Relaxed structures: Si0.5Ge0.4375Sn0.0625/Si on Si0.75Ge0.25(001)

Each layer is strained to the substrate's lattice, and an alloy is one quasirandom cell.

A superlattice of the two layers (Ge20Si73Sn3), relaxed in r2SCAN:
96
Lattice="7.7584 0 0 0 7.7584 0 0 0 33.1631" pbc="T T T"
Ge 3.985 0.013 0.653
Ge 7.647 0.013 0.65
Si 3.888 3.872 0.735
Ge 7.75 3.872 0.746
Si 5.816 0.037 2.148
Si 1.971 3.869 2.112
Si 5.788 3.853 2.13
Sn 1.936 0.017 2.183
Si 5.809 1.955 3.537
Ge 5.808 5.816 3.506
Si 1.946 2.097 3.619
Si 1.949 5.672 3.568
Si 3.885 1.981 4.939
Si 7.748 2.01 4.912
Ge 0.026 5.749 4.944
Ge 3.85 5.781 4.974
Ge 0.089 0.04 6.259
Si 3.791 0.039 6.261
Si 3.895 3.843 6.375
Si 7.741 3.842 6.374
Ge 1.972 0.054 7.783
Ge 1.94 3.831 7.76
Ge 5.818 3.886 7.764
Sn 5.793 7.753 7.796
Si 1.949 1.955 9.246
Ge 1.948 5.81 9.186
Ge 5.814 2.06 9.316
Si 5.811 5.697 9.258
Si 0.033 1.977 10.622
Ge 7.739 5.769 10.627
Si 3.849 2.004 10.651
Ge 3.899 5.74 10.658
Ge 3.98 0.031 11.969
Ge 7.657 0.031 11.967
Ge 0.035 3.835 12.118
Si 3.853 3.837 12.123
Sn 1.939 0.007 13.508
Si 5.818 0.047 13.456
Si 5.799 3.829 13.457
Si 1.968 3.86 13.538
Ge 5.816 5.815 14.8
Si 5.816 1.942 14.874
Si 1.945 5.701 14.949
Si 1.945 2.047 15.002
Si 3.908 1.955 16.289
Si 7.732 1.96 16.281
Ge 3.889 5.797 16.301
Ge 7.751 5.79 16.291
Si 3.883 0.026 17.645
Si 7.757 0.025 17.633
Si 3.91 3.847 17.685
Si 7.728 3.847 17.684
Si 1.938 0.011 18.988
Si 5.822 0.007 18.993
Si 1.94 3.865 18.996
Si 5.819 3.87 19.049
Si 1.939 5.819 20.333
Si 1.939 1.937 20.358
Si 5.82 1.926 20.373
Si 5.82 5.83 20.355
Si 0.003 1.935 21.71
Si 3.876 1.934 21.709
Si 0.005 5.823 21.696
Si 3.875 5.823 21.694
Si 0 3.882 23.048
Si 3.878 3.882 23.047
Si 0.003 7.755 23.053
Si 3.876 7.755 23.053
Si 1.939 3.881 24.397
Si 5.819 3.881 24.398
Si 1.939 7.757 24.397
Si 5.818 7.757 24.398
Si 1.938 1.937 25.742
Si 5.819 1.939 25.748
Si 1.938 5.823 25.743
Si 5.819 5.821 25.749
Si 0.004 1.936 27.096
Si 3.874 1.937 27.093
Si 0.004 5.825 27.094
Si 3.874 5.824 27.091
Si 3.876 -0.001 28.449
Si 0.011 3.883 28.43
Si 3.866 3.883 28.429
Si 0.001 0 28.457
Si 5.817 3.884 29.745
Si 5.813 0 29.802
Si 1.939 3.885 29.799
Si 1.943 7.757 29.811
Si 5.814 1.973 31.11
Si 5.814 5.79 31.12
Si 1.942 1.947 31.152
Si 1.942 5.816 31.17
Si 3.898 1.985 32.48
Si 7.737 1.965 32.461
Si 3.902 5.779 32.501
Si 7.733 5.8 32.483
